Relaxed structures: Cu2HgGeTe4

One point defect at a time was put into Cu2HgGeTe4: Cu vacancy; Ge interstitial; H interstitial. The perfect cell has 32 atoms. Its lattice was held, and the atoms relaxed.

Cu2HgGeTe4 (I-42m), relaxed in PBEsol:
{"group": "I-42m", "cell": {"a": 6.133, "c": 11.897}, "sites": [["Cu", "4d", 0, 0.5, 0.25], ["Ge", "2b", 0, 0, 0.5], ["Hg", "2a", 0, 0, 0], ["Te", "8i", 0.2377, 0.2377, 0.6394]]}

A neutral Cu vacancy in Cu2HgGeTe4 (I-42m), 32-atom cell, relaxed in PBEsol:
{"group": "I-4", "cell": {"a": 8.673, "c": 23.793}, "sites": [["Cu", "2a", 0, 0, 0], ["Cu", "2b", 0, 0, 0.5], ["Cu", "2c", 0, 0.5, 0.25], ["Cu", "4e", 0, 0, 0.2455], ["Cu", "4f", 0, 0.5, 0.5005], ["Ge", "8g", 0.2453, 0.7512, 0.126], ["Hg", "8g", 0.2376, 0.7484, 0.8713], ["Te", "8g", 0.0074, 0.7497, 0.0559], ["Te", "8g", 0.0101, 0.248, 0.3053], ["Te", "8g", 0.014, 0.7505, 0.5565], ["Te", "8g", 0.0219, 0.2624, 0.8013]]}

A neutral Cu vacancy in Cu2HgGeTe4 (I-42m), 32-atom cell, relaxed in r2SCAN:
{"group": "I-4", "cell": {"a": 8.751, "c": 23.969}, "sites": [["Cu", "2a", 0, 0, 0], ["Cu", "2b", 0, 0, 0.5], ["Cu", "2c", 0, 0.5, 0.25], ["Cu", "4e", 0, 0, 0.2458], ["Cu", "4f", 0, 0.5, 0.5011], ["Ge", "8g", 0.2449, 0.7502, 0.1254], ["Hg", "8g", 0.2377, 0.7493, 0.8714], ["Te", "8g", 0.0094, 0.749, 0.056], ["Te", "8g", 0.012, 0.2485, 0.306], ["Te", "8g", 0.0156, 0.7509, 0.5571], ["Te", "8g", 0.0237, 0.2588, 0.8034]]}

A neutral Cu vacancy in Cu2HgGeTe4 (I-42m), 32-atom cell, relaxed in HSE06:
{"group": "I-4", "cell": {"a": 8.706, "c": 24.107}, "sites": [["Cu", "2a", 0, 0, 0], ["Cu", "2b", 0, 0, 0.5], ["Cu", "2c", 0, 0.5, 0.25], ["Cu", "4e", 0, 0, 0.2456], ["Cu", "4f", 0, 0.5, 0.5007], ["Ge", "8g", 0.2458, 0.7512, 0.1257], ["Hg", "8g", 0.2379, 0.7483, 0.8715], ["Te", "8g", 0.0104, 0.7494, 0.0577], ["Te", "8g", 0.0131, 0.2483, 0.3072], ["Te", "8g", 0.0167, 0.7507, 0.558], ["Te", "8g", 0.0239, 0.2618, 0.8039]]}

A neutral Ge interstitial in Cu2HgGeTe4 (I-42m), 32-atom cell, relaxed in PBEsol:
33
Lattice="6.1327 -6.1327 0 -6.1327 -6.1327 0 0 6.1327 -11.8967" pbc="T T T"
Ge 1.808 -1.811 -10.799
Ge -1.81 1.807 -10.8
Te -1.531 -1.531 -10.42
Te 1.537 1.537 -10.417
Te 1.535 -4.598 -10.278
Te 4.599 -1.535 -10.293
Cu 3.009 0.018 -8.95
Cu -0.033 -3.014 -8.944
Cu -3.013 -0.033 -8.944
Cu 0.019 3.01 -8.95
Te -1.512 -4.631 -7.645
Te -4.629 -1.512 -7.644
Te 1.467 -1.474 -7.562
Te -1.473 1.467 -7.562
Ge -0.001 -6.134 -6.067
Hg -3.066 -3.067 -5.905
Hg 3.068 -3.066 -5.864
Ge 0.001 0 -5.948
Te -1.424 -7.555 -4.351
Te 1.422 -4.708 -4.352
Te -4.692 -4.69 -4.294
Te -1.443 -1.44 -4.296
Cu 0.003 -9.165 -3.01
Cu -3.035 -6.128 -3.011
Cu 3.032 -6.135 -3.011
Cu -0.005 -3.096 -3.012
Te 1.835 -7.969 -1.71
Te 4.48 -4.48 -1.743
Te -1.832 -4.301 -1.71
Te 1.652 -1.652 -1.744
Hg 0.022 -6.114 -0.872
Hg 0.007 0.008 -0.226
Ge 3.069 -3.063 -0.012

A neutral Ge interstitial in Cu2HgGeTe4 (I-42m), 32-atom cell, relaxed in r2SCAN:
33
Lattice="6.1876 -6.1876 0 -6.1876 -6.1876 0 0 6.1876 -11.9846" pbc="T T T"
Ge -3.094 -3.094 -11.961
Ge 1.848 -1.849 -10.922
Ge -1.848 1.849 -10.922
Te -1.56 -1.56 -10.502
Te 1.56 1.56 -10.502
Te 1.571 -4.617 -10.344
Te 4.617 -1.57 -10.345
Cu -0.048 -3.031 -8.989
Cu -3.032 -0.049 -8.988
Cu 3.032 0.049 -8.988
Cu 0.049 3.032 -8.989
Te -1.501 -4.686 -7.664
Te -4.686 -1.501 -7.664
Te 1.463 -1.463 -7.604
Te -1.463 1.464 -7.604
Ge 0 -6.187 -6.086
Ge 0 0 -5.992
Hg -3.094 -3.094 -5.945
Hg 3.094 -3.093 -5.935
Te -1.437 -7.625 -4.398
Te 1.438 -4.75 -4.399
Te -4.75 -4.75 -4.347
Te -1.438 -1.438 -4.347
Cu -0.012 -9.269 -3.037
Cu -3.082 -6.199 -3.036
Cu 3.081 -6.176 -3.036
Cu 0.011 -3.106 -3.037
Te 1.844 -8.033 -1.73
Te 4.512 -4.513 -1.708
Te -1.844 -4.344 -1.73
Te 1.675 -1.676 -1.708
Hg 0 -6.188 -1.073
Hg 0.001 0.001 -0.203

A neutral Ge interstitial in Cu2HgGeTe4 (I-42m), 32-atom cell, relaxed in HSE06:
33
Lattice="6.1557 -6.1557 0 -6.1557 -6.1557 0 0 6.1557 -12.0533" pbc="T T T"
Ge -3.078 -3.078 -12.008
Ge 1.81 -1.81 -11.012
Ge -1.809 1.809 -11.011
Te -1.543 -1.544 -10.6
Te 1.543 1.543 -10.601
Te 1.585 -4.571 -10.418
Te 4.571 -1.585 -10.418
Cu -0.076 -3.024 -9.018
Cu -3.023 -0.076 -9.019
Cu 3.025 0.077 -9.018
Cu 0.076 3.024 -9.019
Te -1.48 -4.675 -7.652
Te -4.675 -1.48 -7.653
Te 1.438 -1.437 -7.641
Te -1.437 1.437 -7.641
Ge 0 -6.156 -6.094
Hg -3.079 -3.077 -5.958
Hg 3.077 -3.078 -6.031
Ge 0 0 -6.025
Te -1.436 -7.593 -4.46
Te 1.436 -4.72 -4.46
Te -4.738 -4.739 -4.391
Te -1.417 -1.418 -4.391
Cu -0.026 -9.226 -3.046
Cu -3.069 -6.182 -3.045
Cu 3.07 -6.129 -3.046
Cu 0.027 -3.087 -3.045
Te 1.857 -8.012 -1.721
Te 4.49 -4.489 -1.659
Te -1.858 -4.297 -1.721
Te 1.666 -1.666 -1.659
Hg -0.004 -6.158 -1.267
Hg 0.001 0.001 -0.158

A neutral H interstitial in Cu2HgGeTe4 (I-42m), 32-atom cell, relaxed in PBEsol:
33
Lattice="6.1327 -6.1327 0 -6.1327 -6.1327 0 0 6.1327 -11.8967" pbc="T T T"
Hg 0.017 -6.11 -11.89
Ge 3.094 -3.046 -11.864
Te -1.588 -1.377 -10.374
Te 1.585 -4.479 -10.226
Te 4.555 -1.58 -10.226
Te 1.674 1.691 -10.166
H -1.572 -2.951 -9.312
Cu -0.034 -3.018 -8.871
Cu 3.084 -0.001 -8.92
Cu -3.081 0.06 -8.905
Cu -0.006 3.093 -8.89
Te -1.461 -4.69 -7.552
Te -4.64 -1.451 -7.606
Te 1.466 -1.431 -7.587
Te -1.457 1.49 -7.582
Ge 0.069 -6.128 -5.91
Hg -3.057 -3.028 -5.928
Hg 3.068 -3.049 -5.92
Ge -0.002 0.021 -5.932
Te -1.441 -7.577 -4.282
Te -4.651 -4.661 -4.293
Te -1.432 -1.461 -4.275
Te 1.493 -4.655 -4.247
Cu -0.003 -9.208 -2.992
Cu -3.074 -6.143 -2.983
Cu 3.1 -6.135 -2.971
Cu -0.017 -3.09 -2.942
Te 1.656 -7.785 -1.702
Te 4.55 -4.528 -1.663
Te 1.583 -1.592 -1.668
Te -1.63 -4.549 -1.635
Hg 0.319 -5.92 -0.167
Ge -3.054 -9.163 -0.04
